Relaxed structures from a DFT study of an O vacancy holding one H in amorphous In-Zn oxide (In:Zn = 1:3)

They can include metastable forms and reference structures, such as a clean host or a free molecule. Learned potentials proposed many of the starting structures, and made any amorphous part.

A periodic cell (In18O81Zn54), relaxed in r2SCAN:
153
Lattice="12.4634 0 0 0 12.4634 0 0 0 12.4634" pbc="T T T"
O 0.464 4.867 0.012
Zn 8.021 7.133 0.114
O 10.075 7.01 0.178
O 3.276 3.585 0.344
O 10.397 3.563 0.334
O 6.293 2.462 0.708
Zn 11.117 5.285 0.817
Zn 3.914 5.378 0.786
In 10.561 9.018 0.885
O 6.28 11.623 0.855
O 0.666 1.907 1.099
O 4.93 8.774 1.147
Zn 4.36 2.144 1.156
Zn 0.753 10.374 1.223
Zn 9.989 12.003 1.226
O 3.346 0.44 1.333
Zn 1.576 3.73 1.332
Zn 6.917 4.303 1.324
Zn 3.04 8.241 1.296
O 0.089 8.334 1.332
O 8.912 10.301 1.312
In 4.331 10.997 1.293
Zn 9.286 2.759 1.624
O 2.454 6.43 1.598
Zn 6.777 0.799 1.697
O 8.789 0.964 1.906
O 2.47 9.982 1.907
O 5.466 5.461 2.033
O 7.744 7.355 2.046
O 11.545 11 1.975
O 8.422 4.173 2.613
O 11.276 5.729 2.711
In 5.769 7.568 2.742
O 10.119 8.285 2.921
Zn 0.306 1.704 3.018
In 9.22 6.219 2.988
O 4.289 2.315 3.116
O 1.25 3.44 3.266
Zn 4.949 4.102 3.28
In 8.519 9.5 3.408
Zn 3.141 0.685 3.523
In 12.093 7.797 3.481
Zn 2.828 6.512 3.627
O 6.478 9.499 3.591
O 4.062 11.381 3.568
O 6.645 0.659 3.756
O 10.986 1.118 3.817
O 3.841 8.207 3.856
In 8.752 0.679 4.003
Zn 0.142 4.823 4.001
In 11.708 11.502 4.007
O 1.196 0.294 4.096
In 2.618 9.942 4.118
O 0.464 9.647 4.231
Zn 5.885 11.374 4.17
O 3.634 4.99 4.416
O 1.077 6.551 4.39
O 9.3 11.192 4.488
Zn 7.959 3.918 4.634
Zn 2.649 3.305 4.793
Zn 5.44 1.895 4.932
O 6.092 3.795 4.884
O 6.097 6.95 4.863
O 8.716 5.698 4.971
Zn 5.441 8.817 5.241
O 8.802 2.273 5.35
O 11.496 4.01 5.41
O 11.288 7.28 5.426
O 3.412 1.534 5.457
Zn 10.764 2.229 5.45
Zn 5.122 5.43 5.59
Zn 10.455 5.536 5.804
O 8.635 8.707 5.774
Zn 0.903 0.58 6.045
Zn 7.654 7.041 6.015
O 6.235 10.822 5.969
O 11.954 11.605 6.093
O 1.74 4.037 6.329
Zn 0.639 7.002 6.28
Zn 0.375 9.901 6.293
O 2.35 10.017 6.295
In 8.221 10.666 6.585
O 5.854 1.755 6.952
Zn 0.091 3.461 7.041
O 4.811 8.628 7.037
O 11.776 1.647 7.096
Zn 7.881 1.905 7.125
In 10.261 8.214 7.146
In 3.813 1.136 7.485
O 4.727 5.358 7.511
O 12.299 8.549 7.513
Zn 10.676 12.286 7.494
O 8.631 0.174 7.581
O 10.26 6.096 7.634
Zn 2.997 8.525 7.615
O 1.939 6.866 7.747
O 10.037 10.328 7.657
Zn 5.367 10.418 7.694
O 1.687 0.477 7.841
O 7.752 3.742 7.839
In 2.61 4.816 8.016
Zn 2.286 11.107 8.04
O 7.366 6.909 8.053
Zn 5.426 7.093 8.127
In 5.72 3.553 8.165
O 4.139 11.711 8.421
O 3.672 2.947 8.492
Zn 8.596 5.347 8.453
O 7.148 10.166 8.525
O 0.37 4.258 8.795
Zn 0.247 1.198 9.028
Zn 11.43 5.459 9.073
Zn 0.738 8.031 9.136
O 1.964 9.567 9.146
Zn 7.46 12.017 9.205
Zn 7.631 8.457 9.347
O 9.591 8.273 9.366
O 11.191 12.31 9.517
O 4.514 7.904 9.626
In 10.04 10.274 9.753
O 6.184 0.612 10.048
O 9.756 5.311 10.096
O 2.695 4.889 10.19
O 5.672 3.597 10.316
O 12.326 6.925 10.427
Zn 4.561 12.171 10.413
Zn 3.346 6.642 10.521
Zn 3.719 3.112 10.573
Zn 9.583 0.715 10.735
Zn 0.951 4.032 10.673
Zn 10.332 7.14 10.719
O 0.55 2.062 10.769
O 8.607 11.422 10.768
O 3.465 1.234 10.941
O 8.562 2.257 10.896
Zn 2.396 9.957 10.982
Zn 6.669 2.042 11.196
Zn 6.062 5.167 11.212
Zn 9.08 4.016 11.295
Zn 11.948 11.617 11.315
O 7.299 8.617 11.407
In 5.176 8.581 11.512
O 11.158 9.815 11.467
O 4.206 10.54 11.507
O 2.458 8.082 11.715
O 4.835 6.414 11.859
O 1.265 11.317 11.948
O 10.827 0.455 12.228
In 1.953 0.869 12.246
O 7.689 5.209 12.197
Zn 11.679 2.201 12.268
Zn 7.6 10.61 12.307
In 0.855 6.937 12.397

A periodic cell (In18O81Zn54), relaxed in r2SCAN:
153
Lattice="12.4634 0 0 0 12.4634 0 0 0 12.4634" pbc="T T T"
O 0.506 4.874 0.085
Zn 8.017 7.2 0.141
O 10.432 3.599 0.195
O 10.069 7.007 0.177
O 3.297 3.566 0.561
O 6.236 2.483 0.798
Zn 11.109 5.261 0.75
Zn 3.86 5.407 0.774
In 10.523 9.051 0.869
O 6.226 11.71 0.869
Zn 9.019 2.69 1.134
O 0.673 1.905 1.165
Zn 6.795 4.433 1.219
Zn 3.041 8.285 1.206
O 4.923 8.829 1.197
Zn 4.355 2.075 1.263
O 0.056 8.403 1.321
Zn 0.757 10.429 1.254
Zn 10.081 12.033 1.295
O 3.298 0.418 1.403
Zn 1.561 3.714 1.417
O 8.951 10.383 1.426
In 4.339 11.011 1.371
O 2.431 6.511 1.61
Zn 6.803 0.821 1.765
O 8.812 0.959 1.903
O 2.48 10.003 1.934
O 5.364 5.485 2.075
O 7.69 7.337 2.068
O 11.579 11.006 2.065
O 8.4 4.147 2.376
O 11.263 5.74 2.62
In 9.215 6.18 2.834
In 5.742 7.606 2.795
O 10.101 8.26 2.873
Zn 0.331 1.637 3.069
O 4.34 2.169 3.321
Zn 4.814 4.053 3.257
O 1.229 3.411 3.357
Zn 3.058 0.692 3.545
In 12.069 7.83 3.458
In 8.564 9.502 3.463
Zn 2.843 6.566 3.621
O 6.517 9.504 3.617
O 4.075 11.423 3.674
O 6.752 0.585 3.801
Zn 0.026 4.818 3.83
O 11.052 1.059 3.924
O 1.222 0.146 4.044
In 8.872 0.666 3.977
O 3.849 8.249 3.982
In 11.773 11.461 4.12
O 1.041 6.522 4.233
In 2.613 9.974 4.152
Zn 5.921 11.334 4.227
O 0.48 9.604 4.317
Zn 8.012 3.848 4.351
O 3.606 5.007 4.459
O 9.371 11.183 4.569
O 6.16 3.822 4.742
Zn 5.644 1.916 4.847
O 8.741 5.618 4.802
O 6.065 6.972 4.884
Zn 2.422 3.582 5.006
O 8.826 2.29 5.307
O 11.546 4 5.367
O 11.245 7.223 5.363
Zn 5.437 8.808 5.371
Zn 10.797 2.223 5.516
Zn 5.198 5.362 5.563
O 2.677 1.798 5.734
Zn 10.409 5.479 5.723
O 8.755 8.694 5.748
Zn 7.761 7.014 5.808
O 6.284 10.69 6.013
Zn 0.992 0.696 6.099
Zn 0.579 6.622 6.154
O 12.105 11.578 6.226
Zn 0.431 9.788 6.377
O 2.408 9.987 6.364
O 1.541 4.861 6.485
In 8.329 10.613 6.592
O 5.735 1.747 6.815
Zn 7.89 1.841 7.037
O 11.914 1.763 7.094
Zn 0.107 3.625 7.061
In 10.379 8.106 7.16
O 4.866 8.607 7.263
O 0.128 8.153 7.408
O 8.667 0.119 7.536
In 3.717 1.182 7.487
O 4.767 5.219 7.477
O 10.393 5.968 7.596
Zn 10.781 12.182 7.586
O 7.488 6.716 7.712
Zn 2.987 8.583 7.662
O 10.176 10.214 7.738
Zn 5.469 10.452 7.772
O 1.693 0.467 8.025
O 7.789 3.536 7.982
Zn 5.514 6.922 7.992
Zn 2.301 11.14 8.101
In 2.674 4.845 8.244
In 5.745 3.445 8.257
Zn 8.647 5.243 8.322
O 4.195 11.745 8.415
O 3.667 2.946 8.572
O 7.31 10.166 8.567
O 2.581 6.972 8.694
O 0.421 4.177 8.91
Zn 0.227 1.275 9.072
Zn 11.472 5.399 9.146
Zn 7.546 8.23 9.138
Zn 0.824 7.994 9.246
O 1.915 9.638 9.199
Zn 7.455 12.109 9.19
O 9.496 8.154 9.319
O 11.119 0.011 9.537
In 9.701 10.175 9.806
O 6.183 0.829 9.903
O 5.931 7.396 9.861
O 9.72 5.269 10.028
O 5.693 3.772 10.381
O 2.726 4.778 10.409
Zn 4.635 12.227 10.397
Zn 3.189 6.702 10.548
O 12.274 6.9 10.461
Zn 3.794 3.13 10.715
Zn 10.27 7.094 10.713
Zn 0.982 3.973 10.802
O 8.517 11.556 10.813
Zn 9.56 0.771 10.851
O 0.616 2.019 10.86
Zn 6.031 5.612 10.879
Zn 2.408 10.034 11.023
O 3.608 1.256 11.125
Zn 11.893 11.582 11.199
Zn 6.565 2.144 11.264
Zn 8.96 4.108 11.275
O 11.006 9.834 11.414
O 4.295 10.492 11.412
O 8.498 2.253 11.453
In 5.369 8.604 11.581
O 2.345 8.157 11.697
O 7.454 8.843 11.709
O 4.612 6.548 11.865
O 1.211 11.336 11.946
O 7.553 5.345 12.098
O 10.878 0.435 12.255
In 1.947 0.866 12.271
Zn 11.698 2.191 12.328
In 0.81 6.953 12.46
Zn 7.61 10.679 12.456

A periodic cell (HIn18O80Zn54, charge +1), relaxed in r2SCAN:
153
Lattice="12.4634 0 0 0 12.4634 0 0 0 12.4634" pbc="T T T"
In 0.807 6.941 0.008
Zn 7.589 10.709 0.011
O 10.468 3.538 0.109
O 0.506 4.864 0.082
Zn 7.947 7.251 0.139
O 9.966 6.971 0.186
O 3.317 3.578 0.562
Zn 11.098 5.207 0.73
O 6.271 2.503 0.776
Zn 3.83 5.43 0.76
In 10.494 9.044 0.864
O 6.201 11.752 0.852
Zn 9.02 2.68 1.064
O 0.703 1.883 1.174
Zn 4.358 2.04 1.205
Zn 3.036 8.299 1.188
O 4.918 8.85 1.181
Zn 6.723 4.376 1.35
O 0.02 8.394 1.307
Zn 0.744 10.43 1.257
Zn 10.082 12.028 1.308
O 3.283 0.403 1.413
Zn 1.573 3.695 1.413
O 8.935 10.387 1.432
In 4.336 11.014 1.394
O 2.42 6.53 1.61
Zn 6.806 0.823 1.789
O 8.818 0.975 1.892
O 2.465 10.003 1.937
O 7.645 7.301 2.043
O 5.333 5.486 2.065
O 11.569 10.992 2.082
O 8.414 4.174 2.274
O 11.257 5.723 2.582
In 9.223 6.209 2.793
In 5.722 7.635 2.798
O 10.083 8.257 2.867
Zn 0.351 1.629 3.08
Zn 4.733 4.044 3.248
O 4.374 2.148 3.273
O 1.236 3.409 3.356
In 12.065 7.837 3.451
In 8.57 9.526 3.482
Zn 3.068 0.702 3.554
Zn 2.833 6.582 3.627
O 6.523 9.513 3.612
O 4.082 11.424 3.673
O 6.771 0.583 3.809
Zn 0.018 4.813 3.808
O 11.063 1.059 3.925
In 8.891 0.679 3.973
O 3.847 8.258 3.978
O 1.234 0.14 4.068
In 11.779 11.459 4.134
O 1.027 6.514 4.225
In 2.608 9.985 4.152
Zn 5.923 11.338 4.241
Zn 8.027 3.858 4.316
O 0.479 9.598 4.321
O 3.592 5.019 4.47
O 9.378 11.196 4.582
O 6.169 3.836 4.666
Zn 5.656 1.933 4.828
O 8.748 5.621 4.755
O 6.053 6.975 4.872
Zn 2.398 3.601 5.029
O 8.835 2.316 5.291
O 11.552 4.008 5.363
O 11.239 7.226 5.353
Zn 5.43 8.807 5.384
Zn 10.812 2.226 5.516
Zn 5.214 5.346 5.55
O 2.709 1.812 5.723
Zn 10.408 5.483 5.699
O 8.754 8.699 5.74
Zn 7.761 7.02 5.763
O 6.281 10.677 6.021
Zn 1.007 0.698 6.101
Zn 0.579 6.617 6.147
O 12.105 11.562 6.243
Zn 0.441 9.777 6.383
O 2.416 9.986 6.361
O 1.541 4.859 6.508
In 8.329 10.62 6.591
O 5.756 1.782 6.798
Zn 7.891 1.847 7.013
O 11.937 1.766 7.084
Zn 0.097 3.632 7.072
In 10.38 8.11 7.146
O 4.869 8.602 7.282
O 0.123 8.138 7.41
O 8.665 0.122 7.534
In 3.743 1.2 7.479
O 4.779 5.183 7.468
O 10.376 5.966 7.582
Zn 10.788 12.144 7.604
O 7.456 6.693 7.661
Zn 2.983 8.581 7.661
O 10.152 10.196 7.769
Zn 5.469 10.45 7.783
O 1.722 0.478 8.015
O 7.824 3.503 8.049
Zn 5.479 6.896 7.989
Zn 2.32 11.147 8.09
In 2.696 4.832 8.249
In 5.773 3.435 8.307
Zn 8.63 5.251 8.272
O 4.212 11.762 8.418
O 3.705 2.936 8.624
O 7.32 10.161 8.575
O 2.58 6.965 8.687
O 0.376 4.168 8.932
Zn 7.518 8.197 9.049
Zn 0.25 1.279 9.058
Zn 11.485 5.467 9.117
Zn 0.819 8 9.25
O 1.911 9.642 9.184
Zn 7.449 12.148 9.168
O 9.459 8.088 9.306
O 11.149 0.027 9.53
In 9.579 10.103 9.816
O 6.178 0.894 9.852
O 5.943 7.377 9.859
O 9.68 5.26 10.023
O 5.749 3.849 10.441
O 2.723 4.784 10.41
Zn 4.648 12.259 10.389
Zn 3.174 6.712 10.541
O 12.244 6.903 10.46
Zn 10.253 7.098 10.738
Zn 9.62 0.676 10.807
Zn 3.814 3.167 10.761
Zn 0.98 3.963 10.801
O 8.473 11.553 10.803
O 0.66 1.998 10.857
Zn 9.324 3.738 10.913
Zn 6.061 5.676 10.953
Zn 2.408 10.034 11.007
O 3.692 1.292 11.218
Zn 11.886 11.509 11.16
Zn 6.566 2.153 11.255
O 8.525 2.162 11.409
O 10.942 9.793 11.389
O 4.292 10.51 11.379
In 5.354 8.642 11.552
O 2.319 8.159 11.687
O 7.438 8.883 11.701
O 4.592 6.584 11.864
O 1.2 11.317 11.934
O 10.898 0.376 12.25
H 7.339 5.641 12.151
In 1.964 0.835 12.26
Zn 11.745 2.107 12.334

A periodic cell (HIn18O80Zn54, charge +1), relaxed in HSE06:
153
Lattice="12.4634 0 0 0 12.4634 0 0 0 12.4634" pbc="T T T"
In 0.794 6.948 0.01
Zn 7.606 10.675 0.008
O 10.473 3.529 0.13
O 0.494 4.884 0.077
O 9.968 6.98 0.178
Zn 7.952 7.235 0.15
O 3.313 3.581 0.561
Zn 11.091 5.206 0.744
O 6.278 2.497 0.782
Zn 3.835 5.434 0.764
In 10.496 9.024 0.864
O 6.217 11.711 0.872
Zn 9.016 2.674 1.078
O 0.731 1.88 1.177
Zn 4.363 2.058 1.208
Zn 3.036 8.286 1.182
O 4.918 8.822 1.183
O 0.008 8.38 1.318
Zn 0.751 10.42 1.265
Zn 10.097 12.018 1.325
O 3.322 0.386 1.378
Zn 1.57 3.708 1.408
Zn 6.73 4.391 1.351
O 8.964 10.368 1.428
In 4.348 10.986 1.373
O 2.41 6.523 1.604
Zn 6.817 0.804 1.779
O 8.826 0.964 1.906
O 2.477 9.992 1.931
O 7.633 7.225 2.041
O 5.32 5.475 2.076
O 11.588 11.001 2.103
O 8.413 4.168 2.286
O 11.232 5.725 2.593
In 9.216 6.202 2.823
In 5.739 7.631 2.801
O 10.072 8.252 2.871
Zn 0.349 1.658 3.085
O 4.346 2.139 3.28
Zn 4.716 4.038 3.264
O 1.214 3.44 3.352
Zn 3.074 0.651 3.474
In 12.051 7.85 3.465
In 8.599 9.546 3.494
Zn 2.818 6.571 3.619
O 6.563 9.497 3.581
O 4.088 11.386 3.651
O 6.771 0.58 3.805
Zn -0.001 4.835 3.827
O 11.061 1.063 3.923
In 8.886 0.677 3.977
O 3.857 8.242 3.967
O 1.245 0.175 4.055
In 2.626 9.952 4.142
In 11.824 11.489 4.127
O 1.014 6.536 4.23
Zn 5.939 11.318 4.203
Zn 8.014 3.859 4.321
O 0.497 9.604 4.3
O 3.578 5.019 4.482
O 9.359 11.209 4.586
O 6.156 3.832 4.668
Zn 5.651 1.928 4.823
O 8.743 5.619 4.771
O 6.064 6.983 4.873
Zn 2.376 3.606 5.032
O 8.825 2.306 5.283
O 11.543 4.021 5.386
O 11.233 7.237 5.355
Zn 5.433 8.803 5.38
Zn 10.804 2.239 5.505
Zn 5.208 5.357 5.537
Zn 10.399 5.497 5.719
O 8.766 8.714 5.747
O 2.669 1.85 5.787
Zn 7.767 7.035 5.774
O 6.286 10.656 5.986
Zn 1.007 0.711 6.117
Zn 0.567 6.624 6.154
O 12.115 11.569 6.219
O 2.42 9.984 6.346
Zn 0.45 9.783 6.36
O 1.52 4.866 6.54
In 8.32 10.623 6.594
O 5.739 1.792 6.804
Zn 7.884 1.848 7.015
O 11.902 1.748 7.088
Zn 0.079 3.62 7.096
In 10.377 8.127 7.143
O 4.856 8.605 7.274
O 0.11 8.157 7.404
O 8.663 0.121 7.525
In 3.727 1.217 7.491
O 4.788 5.208 7.465
O 10.366 6.002 7.591
Zn 10.787 12.176 7.579
O 7.47 6.732 7.675
Zn 2.981 8.585 7.664
O 10.16 10.21 7.745
Zn 5.458 10.46 7.744
O 1.715 0.475 8.033
O 7.809 3.524 8.024
Zn 5.504 6.922 7.992
Zn 2.336 11.149 8.077
In 2.719 4.848 8.23
In 5.771 3.46 8.273
Zn 8.619 5.273 8.282
O 4.214 11.783 8.397
O 7.294 10.174 8.542
O 3.718 2.96 8.602
O 2.569 6.962 8.679
O 0.296 4.135 8.953
Zn 0.242 1.26 9.076
Zn 11.462 5.481 9.126
Zn 7.53 8.245 9.084
Zn 0.817 8.009 9.239
O 1.919 9.649 9.181
Zn 7.46 12.105 9.178
O 9.474 8.143 9.317
O 11.146 12.446 9.538
In 9.699 10.146 9.797
O 6.204 0.84 9.898
O 5.95 7.385 9.866
O 9.657 5.282 10.034
O 5.751 3.838 10.41
O 2.705 4.77 10.376
Zn 4.646 12.25 10.387
Zn 3.146 6.698 10.539
O 12.243 6.915 10.459
Zn 3.818 3.16 10.725
Zn 10.256 7.12 10.732
Zn 9.609 0.658 10.835
Zn 0.967 3.961 10.789
O 8.512 11.507 10.792
O 0.656 1.988 10.872
Zn 9.346 3.758 10.942
Zn 6.043 5.668 10.928
Zn 2.408 10.025 11.01
O 3.666 1.287 11.182
Zn 6.584 2.157 11.243
Zn 11.908 11.526 11.198
O 8.54 2.172 11.404
O 10.983 9.794 11.411
O 4.295 10.482 11.386
In 5.348 8.62 11.56
O 2.3 8.145 11.686
O 7.412 8.852 11.721
O 4.578 6.575 11.845
O 1.222 11.327 11.95
H 7.326 5.597 12.154
O 10.896 0.38 12.265
In 1.979 0.84 12.26
Zn 11.759 2.101 12.355

A periodic cell (In18O81Zn54), relaxed in HSE06:
153
Lattice="12.4634 0 0 0 12.4634 0 0 0 12.4634" pbc="T T T"
Zn 7.62 10.655 0.001
O 0.496 4.894 0.082
Zn 8.018 7.18 0.149
O 10.435 3.59 0.209
O 10.067 7.012 0.17
O 3.298 3.572 0.57
O 6.242 2.47 0.808
Zn 11.103 5.256 0.763
Zn 3.863 5.415 0.775
In 10.519 9.032 0.866
O 6.234 11.678 0.894
Zn 9.016 2.683 1.144
O 0.696 1.903 1.164
Zn 6.799 4.438 1.233
Zn 3.046 8.275 1.191
O 4.926 8.807 1.197
Zn 4.356 2.081 1.257
O 0.04 8.394 1.326
Zn 0.762 10.419 1.257
Zn 10.098 12.029 1.314
O 3.322 0.398 1.375
Zn 1.56 3.723 1.412
O 8.978 10.371 1.425
In 4.346 10.986 1.355
O 2.424 6.51 1.602
Zn 6.812 0.804 1.766
O 8.82 0.95 1.92
O 2.489 9.992 1.927
O 5.357 5.482 2.082
O 7.685 7.286 2.068
O 11.599 11.018 2.089
O 8.403 4.146 2.383
O 11.238 5.748 2.628
In 5.76 7.604 2.797
In 9.207 6.176 2.855
O 10.091 8.261 2.877
Zn 0.328 1.664 3.071
O 4.318 2.16 3.322
Zn 4.797 4.049 3.266
O 1.206 3.439 3.352
Zn 3.065 0.65 3.476
In 12.054 7.845 3.466
In 8.588 9.525 3.47
Zn 2.829 6.56 3.609
O 6.553 9.49 3.594
O 4.079 11.389 3.656
O 6.754 0.581 3.807
Zn 0.008 4.841 3.844
O 11.049 1.061 3.927
O 1.231 0.183 4.039
In 8.869 0.664 3.985
O 3.859 8.236 3.973
In 2.631 9.943 4.14
In 11.819 11.49 4.115
O 1.027 6.546 4.23
Zn 5.934 11.316 4.2
O 0.5 9.611 4.296
Zn 8.002 3.851 4.355
O 3.594 5.01 4.46
O 9.344 11.192 4.579
O 6.149 3.82 4.737
Zn 5.636 1.915 4.842
O 8.739 5.618 4.811
O 6.073 6.976 4.883
Zn 2.406 3.587 5.001
O 8.818 2.283 5.301
O 11.535 4.015 5.384
O 11.242 7.24 5.366
Zn 5.438 8.8 5.369
Zn 10.79 2.236 5.509
Zn 5.19 5.368 5.552
Zn 10.404 5.5 5.735
O 2.648 1.837 5.788
Zn 7.765 7.025 5.814
O 8.767 8.702 5.77
O 6.287 10.664 5.987
Zn 0.991 0.711 6.114
Zn 0.572 6.631 6.155
O 12.108 11.578 6.209
O 2.415 9.982 6.347
Zn 0.443 9.79 6.354
O 1.528 4.874 6.502
In 8.32 10.613 6.598
O 5.717 1.763 6.821
Zn 7.88 1.844 7.036
O 11.895 1.758 7.094
Zn 0.1 3.621 7.069
In 10.379 8.123 7.163
O 4.857 8.604 7.261
O 0.117 8.169 7.406
O 8.658 0.116 7.531
In 3.703 1.203 7.496
O 4.764 5.231 7.472
O 10.388 5.998 7.602
Zn 10.78 12.187 7.578
O 7.488 6.729 7.718
Zn 2.986 8.582 7.664
O 10.172 10.221 7.739
Zn 5.458 10.456 7.742
O 1.693 0.462 8.035
O 7.776 3.547 7.971
Zn 5.519 6.931 8.001
Zn 2.323 11.141 8.084
In 5.74 3.467 8.236
In 2.674 4.851 8.237
Zn 8.644 5.253 8.325
O 4.202 11.768 8.396
O 7.287 10.172 8.545
O 3.673 2.965 8.561
O 2.572 6.966 8.687
O 0.394 4.173 8.915
Zn 0.226 1.259 9.083
Zn 11.466 5.414 9.146
Zn 7.547 8.253 9.137
Zn 0.827 8.003 9.238
O 1.929 9.644 9.192
Zn 7.463 12.083 9.196
O 9.498 8.184 9.328
O 11.13 12.447 9.54
In 9.759 10.189 9.804
O 6.204 0.79 9.944
O 5.938 7.4 9.868
O 9.716 5.275 10.028
O 5.697 3.767 10.357
O 2.718 4.769 10.39
Zn 4.632 12.226 10.396
Zn 3.171 6.691 10.546
O 12.274 6.913 10.46
Zn 3.8 3.124 10.685
Zn 10.272 7.101 10.707
Zn 0.977 3.974 10.796
O 8.541 11.526 10.805
Zn 9.552 0.752 10.876
O 0.616 2.017 10.869
Zn 6.03 5.606 10.881
Zn 2.41 10.026 11.023
O 3.59 1.255 11.111
Zn 11.901 11.586 11.221
Zn 6.579 2.15 11.258
Zn 8.975 4.11 11.285
O 11.021 9.833 11.429
O 4.3 10.467 11.414
O 8.509 2.255 11.457
In 5.371 8.588 11.586
O 2.325 8.144 11.693
O 7.437 8.824 11.731
O 4.604 6.548 11.85
O 1.224 11.342 11.953
O 7.547 5.33 12.096
O 10.879 0.435 12.266
In 1.954 0.867 12.27
Zn 11.708 2.186 12.34
In 0.797 6.961 12.46

A periodic cell (HIn18O80Zn54, net moment 1 μB), relaxed in r2SCAN:
153
Lattice="12.4634 0 0 0 12.4634 0 0 0 12.4634" pbc="T T T"
In 0.812 6.969 0.005
Zn 7.62 10.812 0.035
O 0.483 4.906 0.083
Zn 7.986 7.354 0.095
O 10.546 3.493 0.196
O 10.009 6.995 0.194
O 3.248 3.593 0.554
Zn 11.077 5.232 0.737
Zn 3.889 5.409 0.76
In 10.501 9.063 0.888
O 5.995 2.362 0.957
O 6.215 11.718 0.955
O 0.694 1.878 1.178
Zn 6.828 4.2 1.178
Zn 3.077 8.289 1.171
O 4.953 8.86 1.194
Zn 9.103 2.776 1.262
O 0.031 8.415 1.322
Zn 0.759 10.437 1.282
Zn 10.081 12.074 1.295
Zn 4.161 2.058 1.372
Zn 1.511 3.728 1.403
In 4.327 11.027 1.419
O 3.202 0.37 1.47
O 8.949 10.423 1.461
O 2.459 6.521 1.593
Zn 6.775 0.835 1.852
O 8.81 1.004 1.926
O 2.482 9.98 1.949
O 5.484 5.414 1.961
O 7.687 7.393 2.004
O 11.579 11.036 2.08
O 8.415 4.222 2.433
O 11.248 5.757 2.6
In 9.197 6.23 2.821
In 5.758 7.606 2.778
O 10.085 8.29 2.898
Zn 0.336 1.635 3.078
Zn 4.894 4.059 3.22
O 1.218 3.42 3.349
O 4.269 2.205 3.425
In 12.064 7.844 3.461
In 8.563 9.554 3.493
Zn 2.842 6.568 3.597
Zn 3.051 0.686 3.675
O 6.518 9.507 3.661
O 4.077 11.421 3.72
Zn 0.016 4.832 3.814
O 6.758 0.601 3.876
O 11.051 1.075 3.947
In 8.882 0.699 4.01
O 3.869 8.238 3.972
O 1.199 0.16 4.103
In 11.765 11.469 4.144
O 1.041 6.532 4.215
In 2.623 9.95 4.157
O 0.49 9.612 4.32
Zn 5.922 11.347 4.282
Zn 8.045 3.896 4.396
O 3.649 5.017 4.391
O 9.376 11.209 4.61
O 6.186 3.829 4.742
O 8.758 5.678 4.809
Zn 5.637 1.944 4.898
Zn 2.492 3.566 4.936
O 6.08 6.959 4.857
O 8.848 2.326 5.347
O 11.546 4.036 5.363
O 11.268 7.263 5.382
Zn 5.455 8.803 5.365
Zn 10.823 2.243 5.548
Zn 5.202 5.354 5.558
O 2.712 1.807 5.746
Zn 10.426 5.523 5.722
Zn 7.756 7.033 5.826
O 8.753 8.711 5.812
Zn 1.003 0.7 6.113
Zn 0.606 6.635 6.146
O 6.314 10.72 6.063
O 12.091 11.544 6.254
Zn 0.46 9.778 6.382
O 2.432 9.996 6.368
O 1.596 4.894 6.462
In 8.343 10.641 6.645
O 5.759 1.79 6.871
Zn 0.178 3.652 7.011
O 12.004 1.806 7.071
Zn 7.906 1.883 7.066
In 10.396 8.13 7.196
O 4.891 8.629 7.248
O 0.147 8.155 7.428
In 3.743 1.22 7.511
O 4.754 5.196 7.465
O 8.677 0.148 7.581
O 10.379 5.995 7.604
O 7.42 6.653 7.711
Zn 3.006 8.595 7.658
Zn 10.823 12.068 7.653
Zn 5.498 10.466 7.813
O 10.123 10.187 7.871
O 1.752 0.468 8.008
Zn 5.429 6.909 7.991
O 7.801 3.528 8.097
Zn 2.366 11.152 8.116
In 2.675 4.849 8.264
In 5.75 3.471 8.359
Zn 8.66 5.25 8.351
O 4.26 11.788 8.471
O 3.675 2.957 8.643
O 2.612 6.99 8.688
O 7.335 10.201 8.652
O 0.466 4.19 8.888
Zn 0.311 1.335 9.042
Zn 7.48 8.183 9.03
Zn 11.527 5.432 9.098
O 1.952 9.653 9.201
Zn 7.493 12.282 9.22
Zn 0.849 8.014 9.262
O 9.412 8.047 9.345
O 11.312 0.02 9.495
O 5.841 7.501 9.832
In 9.409 10.053 9.916
O 6.232 0.986 10.017
O 9.8 5.165 10.03
O 2.708 4.839 10.434
Zn 4.678 12.31 10.435
O 5.634 3.938 10.456
O 12.268 6.915 10.455
Zn 9.795 0.783 10.617
Zn 3.212 6.749 10.552
Zn 10.262 7.024 10.732
O 0.692 2.041 10.85
Zn 3.761 3.192 10.807
Zn 0.977 4.006 10.81
O 8.54 11.718 10.834
Zn 6.062 5.75 10.933
Zn 9.363 3.652 11.009
Zn 2.427 10.06 11.027
Zn 11.871 11.464 11.144
O 3.629 1.295 11.186
Zn 6.492 2.274 11.411
O 10.885 9.795 11.404
O 4.297 10.562 11.434
In 5.394 8.708 11.566
O 7.492 9.023 11.649
H 7.502 5.989 11.743
O 2.325 8.186 11.694
O 4.612 6.636 11.894
O 1.181 11.308 11.948
O 10.869 0.384 12.203
O 7.923 3.338 12.164
In 1.947 0.825 12.268
Zn 11.769 2.087 12.293
